Relaxed surfaces of VO4H3 (C2)

Miller indices refer to the conventional cell with roughly a = 11.7 Å, b = 3.6 Å, c = 17.8 Å, beta = 77.4°. A slab's termination, or an adsorbate's site, needn't be the most stable one. Unless it was free, the lattice is the bulk crystal's, which may come from another functional.

A (001) slab (12 H, 16 O and 4 V atoms), relaxed in r2SCAN+rVV10:
32
Lattice="3.6235 0 0 -1.8117 5.7777 0 0 0 29.7733" pbc="T T F"
O 0.059 0.898 7.234
O 1.872 3.025 7.504
O 0.059 4.571 7.52
V 0.06 2.578 7.893
V 1.871 5.015 7.902
O 0.061 2.409 9.436
O 1.869 5.187 9.452
H 3.489 0.419 11.316
O 1.869 2.892 11.884
H 1.075 2.331 11.952
O -0.076 0.929 12.131
H 2.855 1.656 12.059
H 1.837 3.497 12.66
H 1.718 5.512 13.377
O 1.71 4.687 13.913
H -1.177 4.746 14.568
H 0.635 4.723 15.206
O -0.102 4.782 15.861
H -0.094 3.957 16.396
H 1.837 0.194 17.113
O -0.077 2.762 17.642
H 2.855 2.035 17.715
H 1.074 1.36 17.822
O 1.869 0.8 17.889
H -0.135 3.273 18.457
O 0.061 1.283 20.337
O 0.057 4.282 20.321
V 0.061 1.113 21.88
V 0.059 4.454 21.871
O 1.872 0.666 22.269
O 1.871 4.898 22.253
O 0.059 2.793 22.539

A (20-1) slab (36 H, 48 O and 12 V atoms), relaxed in r2SCAN+rVV10 with the first 44 atoms held:
96
Lattice="3.6235 0 0 1.8117 19.4962 0 0 0 29.706" pbc="T T F"
O 1.873 1.095 11.707
O 3.523 6.066 11.899
O 3.683 17.941 11.959
H 0.636 6.668 12.164
O 1.868 10.461 12.172
H 3.648 4.395 12.33
H 1.836 9.489 12.325
O 3.679 3.422 12.484
H 2.448 7.216 12.492
O 3.683 15.439 12.696
O 1.711 7.818 12.757
O 3.685 12.789 12.949
H 2.885 3.21 13.008
H 1.043 2.973 13.65
H 1.718 7.885 13.738
V 3.683 17.676 13.737
V 3.684 14.049 13.855
O 1.871 17.204 13.981
O 1.735 2.684 14.32
O 3.681 19.123 14.327
H 1.677 1.723 14.372
O 1.872 14.213 14.399
H 1.677 9.354 15.334
O 3.683 16.361 15.307
O 1.735 8.394 15.386
O 1.87 11.451 15.379
O 3.683 13.37 15.725
V 1.872 16.525 15.851
H 1.718 3.193 15.968
V 1.871 12.898 15.969
H 1.043 8.105 16.056
H 2.885 7.867 16.698
O 1.873 17.785 16.757
O 1.711 3.26 16.949
O 1.871 15.135 17.01
H 2.448 3.862 17.214
O 3.679 7.655 17.222
H 1.836 1.589 17.381
H 3.648 6.683 17.376
O 1.868 0.616 17.534
H 0.636 4.41 17.542
O 1.871 12.633 17.747
O 3.523 5.011 17.807
O 1.873 9.983 17.999
O 3.684 1.352 7.133
H 3.796 10.218 7.386
O 1.871 18.204 7.627
O 1.957 7.688 7.84
H 2.268 8.621 7.885
O 2.958 10.197 7.861
O 1.871 15.532 7.878
V 0.06 0.319 8.308
H 1.166 7.601 8.391
H 2.927 6.721 8.644
H 3.916 5.492 8.651
H 3.165 10.562 8.751
V 1.871 16.8 8.778
O 1.872 0.489 8.909
O 3.593 6.212 9.197
O 3.683 16.972 9.324
O 3.528 11.196 10.323
H 3.505 12.159 10.307
O 3.681 14.248 10.334
O 1.872 19.118 10.292
O 1.871 16.161 10.657
V 3.684 19.34 10.796
H 3.51 6.083 10.916
V 3.683 15.701 10.921
H 2.854 10.915 11.017
H 1.072 10.667 11.648
H 1.072 0.411 18.058
H 2.854 0.162 18.689
H 3.51 4.995 18.79
V 1.871 14.873 18.785
V 1.872 11.234 18.91
O 3.683 14.413 19.049
O 3.683 11.457 19.414
O 1.87 16.326 19.372
H 5.317 18.415 19.399
O 5.34 19.378 19.382
O 1.871 13.602 20.382
O 3.593 4.866 20.509
O 1.872 10.589 20.797
V 3.683 13.774 20.928
H 3.165 0.516 20.955
H 2.928 4.357 21.062
H 3.916 5.587 21.055
H 1.166 3.478 21.315
V 3.683 10.759 21.398
O 2.958 0.882 21.844
H 2.269 2.458 21.821
O 3.683 15.042 21.828
O 1.957 3.391 21.866
O 3.683 12.37 22.079
H 0.171 0.859 22.321
O 3.684 9.726 22.573

A (20-1) slab (48 H, 64 O and 16 V atoms), relaxed in r2SCAN+rVV10 with the first 44 atoms held:
128
Lattice="3.6235 0 0 1.8117 19.4962 0 0 0 34.7564" pbc="T T F"
V 3.684 14.049 13.855
O 1.871 17.204 13.981
O 1.735 2.684 14.32
O 3.681 19.123 14.327
H 1.677 1.723 14.372
O 1.872 14.213 14.399
H 1.677 9.354 15.334
O 3.683 16.361 15.307
O 1.735 8.394 15.386
O 1.87 11.451 15.379
O 3.683 13.37 15.725
V 1.872 16.525 15.851
H 1.718 3.193 15.968
V 1.871 12.898 15.969
H 1.043 8.105 16.056
H 2.885 7.867 16.698
O 1.873 17.785 16.757
O 1.711 3.26 16.949
O 1.871 15.135 17.01
H 2.448 3.862 17.214
O 3.679 7.655 17.222
H 1.836 1.589 17.381
H 3.648 6.683 17.376
O 1.868 0.616 17.534
H 0.636 4.41 17.542
O 1.871 12.633 17.747
O 3.523 5.011 17.807
O 1.873 9.983 17.999
H 1.073 0.404 18.058
H 2.855 0.167 18.701
H 3.53 5.079 18.789
V 1.871 14.87 18.788
V 1.872 11.242 18.905
O 3.683 14.398 19.031
O 3.683 11.407 19.45
O 1.87 16.317 19.378
H 5.301 18.414 19.422
O 5.358 19.374 19.37
O 3.547 5.588 20.437
H 3.489 6.548 20.384
O 3.681 8.645 20.429
O 1.872 13.555 20.357
O 1.871 10.564 20.776
V 3.684 13.719 20.902
O 3.685 1.419 7.205
H 3.783 10.314 7.38
O 1.872 18.263 7.662
O 2.019 7.72 7.762
H 2.301 8.662 7.822
O 2.939 10.261 7.842
O 1.872 15.582 7.851
H 1.222 7.603 8.301
V 0.061 0.368 8.364
H 3.947 5.523 8.588
H 2.989 6.775 8.574
H 3.126 10.595 8.748
V 1.872 16.831 8.778
O 1.873 0.534 8.967
O 3.662 6.267 9.124
O 3.684 16.991 9.325
O 3.46 11.177 10.347
O 3.682 14.253 10.317
O 1.873 19.163 10.343
H 3.457 12.14 10.359
O 1.872 16.166 10.646
H 3.555 6.109 10.837
V 3.686 19.379 10.845
V 3.683 15.704 10.909
H 2.783 10.887 11.034
H 1 10.588 11.653
O 1.875 1.124 11.772
O 3.534 6.036 11.817
O 3.684 17.938 11.965
H 0.64 6.612 12.149
H 3.645 4.36 12.246
O 1.799 10.397 12.176
H 1.795 9.424 12.332
O 3.684 3.398 12.452
H 2.457 7.165 12.495
O 3.683 15.431 12.682
O 1.717 7.754 12.774
H 2.888 3.203 12.978
O 3.682 12.785 12.952
H 1.048 2.968 13.647
V 3.683 17.679 13.732
H 1.738 7.84 13.754
H 3.55 0.432 21.002
V 3.683 10.088 21.024
H 2.86 5.304 21.11
H 1.076 5.069 21.778
O 3.682 14.983 21.804
O 3.529 0.517 21.983
O 3.683 12.337 22.074
H 0.645 1.107 22.261
O 1.872 4.874 22.305
H 1.795 18.344 22.425
H 1.833 3.912 22.51
H 2.451 1.66 22.608
O 1.799 17.371 22.581
O 3.684 9.83 22.791
O 1.723 2.236 22.939
O 3.687 7.147 22.984
H 4.623 17.18 23.104
H 2.783 16.881 23.722
V 3.683 12.064 23.847
H 1.743 2.162 23.919
V 3.686 8.389 23.912
O 1.872 11.602 24.111
O 1.873 8.605 24.414
O 3.682 13.515 24.44
H 3.457 15.628 24.398
O 3.46 16.591 24.409
O 3.684 10.776 25.432
O 1.85 2.005 25.633
O 3.685 7.738 25.79
V 1.872 10.937 25.979
H 3.127 17.173 26.008
H 1.177 1.497 26.182
H 2.136 2.749 26.168
V 1.873 7.904 26.392
H 3.034 0.669 26.455
O 1.872 12.186 26.905
O 2.939 17.508 26.914
H 2.301 19.107 26.934
O 0.207 0.552 26.994
O 1.872 9.505 27.095
H 3.783 17.454 27.376
O 1.873 6.852 27.551
